Relaxed structures: C2/m MgV2O6(001) on P63/mmc WSe2(0001)

3 cells of MgV2O6(001) on 5 of WSe2(0001), with [010] along [11-20]; the film is strained by +3.0% and −4.9% in the plane and +2.3% along its normal. The learned potential PET-MAD placed the film on the substrate, for up to three pairs of terminations. DFT then relaxed up to 6 Å on each side of the interface, with the rest of the substrate held and the rest of the film rigid, and the same atoms of each slab alone.

The interface (9 Mg, 54 O, 40 Se, 18 V and 20 W atoms), relaxed in r2SCAN+rVV10:
141
Lattice="3.2993 0 0 -1.6497 14.2865 0 0 0 57.6" pbc="T T F"
Se 1.656 0.946 6.554
Se 0.006 3.803 6.554
Se 1.656 6.66 6.554
Se 0.006 9.518 6.554
Se 1.656 12.375 6.554
W 0.004 1.898 8.217
W 1.653 4.755 8.217
W 0.004 7.613 8.217
W 1.653 10.47 8.217
W 0.004 13.327 8.217
Se 1.653 0.945 9.878
Se 0.004 3.803 9.878
Se 1.653 6.66 9.878
Se 0.004 9.517 9.878
Se 1.653 12.374 9.878
Se 0 1.905 13.194
Se 1.65 4.762 13.194
Se 0 7.619 13.194
Se 1.65 10.477 13.194
Se 0 13.334 13.194
W 1.65 0.952 14.86
W 0 3.81 14.86
W 1.65 6.667 14.86
W 0 9.524 14.86
W 1.65 12.382 14.86
Se 0 1.905 16.526
Se 1.65 4.762 16.526
Se 0 7.619 16.526
Se 1.65 10.477 16.526
Se 0 13.334 16.526
Se 1.65 0.952 19.736
Se 0 3.81 19.736
Se 1.65 6.667 19.736
Se 0 9.524 19.736
Se 1.65 12.382 19.736
W 0 1.905 21.402
W 1.65 4.762 21.402
W 0 7.619 21.402
W 1.65 10.477 21.402
W 0 13.334 21.402
Se 1.65 0.952 23.068
Se 0 3.81 23.068
Se 1.65 6.667 23.068
Se 0 9.524 23.068
Se 1.65 12.382 23.068
Se -0.012 1.92 26.318
Se 1.638 4.801 26.329
Se -0.01 7.647 26.371
Se 1.64 10.49 26.378
Se -0.011 13.334 26.354
W 1.637 0.971 27.99
W -0.012 3.831 27.981
W 1.639 6.683 28.03
W -0.01 9.543 28.046
W 1.639 12.402 28.035
Se -0.013 1.935 29.639
Se 1.638 4.758 29.663
Se -0.01 7.627 29.706
Se 1.64 10.5 29.706
Se -0.011 13.375 29.692
O 1.675 6.247 32.64
O 0.031 1.4 32.722
O 0.022 11.009 32.654
V 1.68 1.693 33.441
V 0.026 6.503 33.377
V 1.672 11.264 33.392
O 1.679 3.253 33.9
O 0.025 8.043 33.896
O 1.673 12.806 33.907
O 0.026 5.527 34.743
O 1.678 0.768 34.837
O 1.673 10.297 34.763
Mg 1.676 4.444 35.552
Mg 0.024 9.211 35.56
Mg 1.677 13.955 35.59
O 0.027 3.316 36.324
O 1.675 8.086 36.325
O 0.026 12.828 36.331
O 1.676 5.591 37.235
O 0.026 0.821 37.263
O 0.026 10.339 37.254
V 0.026 2.402 37.729
V 1.676 7.165 37.724
V 0.026 11.916 37.736
O 1.676 2.591 38.446
O 0.026 7.353 38.446
O 1.676 12.115 38.446
O 0.026 4.222 39.022
O 1.676 8.985 39.022
O 0.026 13.747 39.022
V 1.675 4.422 39.712
V 0.026 9.185 39.712
V 1.675 13.947 39.712
O 0.027 1.237 40.169
O 1.676 6 40.169
O 0.027 10.762 40.169
O 1.676 3.564 41.154
O 0.026 8.326 41.154
O 1.676 13.088 41.154
Mg 0.027 2.397 41.847
Mg 1.677 7.159 41.847
Mg 0.028 11.921 41.847
O 1.676 1.23 42.534
O 0.026 5.992 42.534
O 1.676 10.754 42.534
O 0.025 3.554 43.524
O 1.675 8.316 43.524
O 0.025 13.078 43.524
V 1.676 0.37 43.975
V 0.026 5.132 43.975
V 1.676 9.895 43.975
O 0.026 0.568 44.666
O 1.676 5.33 44.666
O 0.026 10.092 44.666
O 1.676 2.2 45.241
O 0.026 6.962 45.241
O 1.676 11.724 45.241
V 0.026 2.385 45.958
V 1.675 7.147 45.958
V 0.026 11.909 45.958
O 0.028 3.959 46.445
O 1.678 8.721 46.445
O 0.028 13.483 46.445
O 0.026 1.468 47.356
O 1.676 6.23 47.356
O 0.026 10.992 47.356
Mg 1.675 0.347 48.132
Mg 0.026 5.11 48.132
Mg 1.675 9.872 48.132
O 1.676 4.054 48.943
O 0.026 8.816 48.943
O 1.676 13.579 48.943
O 1.676 1.533 49.776
O 0.026 6.295 49.776
O 1.676 11.057 49.776
V 1.676 3.069 50.3
V 0.026 7.831 50.3
V 1.676 12.593 50.3
O 0.025 3.311 51.043
O 1.675 8.073 51.043
O 0.025 12.835 51.043

The strained slab of C2/m MgV2O6(001) alone (9 Mg, 54 O and 18 V atoms), relaxed in r2SCAN+rVV10:
81
Lattice="3.2993 0 0 -1.6497 14.2865 0 0 0 32" pbc="T T F"
O 0.027 1.464 6.806
O 1.677 6.226 6.806
O 0.027 10.989 6.806
V 1.677 1.718 7.545
V 0.027 6.481 7.545
V 1.677 11.243 7.545
O 1.677 3.26 8.06
O 0.027 8.023 8.06
O 1.677 12.785 8.06
O 1.677 0.753 8.918
O 0.027 5.515 8.918
O 1.677 10.277 8.918
Mg 1.676 4.438 9.715
Mg 0.026 9.2 9.715
Mg 1.676 13.962 9.715
O 0.026 3.314 10.483
O 1.676 8.076 10.483
O 0.026 12.838 10.483
O 0.026 0.818 11.399
O 1.676 5.58 11.399
O 0.026 10.343 11.399
V 0.026 2.395 11.882
V 1.676 7.157 11.882
V 0.026 11.919 11.882
O 1.676 2.585 12.601
O 0.026 7.347 12.601
O 1.676 12.109 12.601
O 0.026 4.217 13.176
O 1.676 8.979 13.176
O 0.026 13.741 13.176
V 1.675 4.417 13.867
V 0.025 9.179 13.867
V 1.675 13.941 13.867
O 0.027 1.232 14.324
O 1.676 5.994 14.324
O 0.026 10.756 14.324
O 1.676 3.558 15.308
O 0.026 8.32 15.308
O 1.676 13.082 15.308
Mg 0.027 2.392 16.001
Mg 1.677 7.154 16.001
Mg 0.027 11.916 16.001
O 1.676 1.224 16.688
O 0.026 5.986 16.688
O 1.676 10.748 16.688
O 0.025 3.548 17.678
O 1.675 8.31 17.678
O 0.025 13.072 17.678
V 1.676 0.365 18.13
V 0.026 5.127 18.13
V 1.676 9.889 18.13
O 0.026 0.562 18.82
O 1.676 5.325 18.82
O 0.026 10.087 18.82
O 1.676 2.194 19.396
O 0.026 6.956 19.396
O 1.676 11.719 19.396
V 0.026 2.379 20.113
V 1.675 7.141 20.113
V 0.026 11.903 20.113
O 0.028 3.953 20.6
O 1.678 8.716 20.6
O 0.028 13.478 20.6
O 0.026 1.462 21.51
O 1.676 6.225 21.51
O 0.026 10.987 21.51
Mg 1.675 0.342 22.286
Mg 0.025 5.104 22.286
Mg 1.675 9.866 22.286
O 1.676 4.049 23.097
O 0.026 8.811 23.097
O 1.676 13.573 23.097
O 1.676 1.527 23.931
O 0.026 6.289 23.931
O 1.676 11.052 23.931
V 1.675 3.064 24.455
V 0.026 7.826 24.455
V 1.675 12.588 24.455
O 0.025 3.305 25.197
O 1.675 8.068 25.197
O 0.025 12.83 25.197
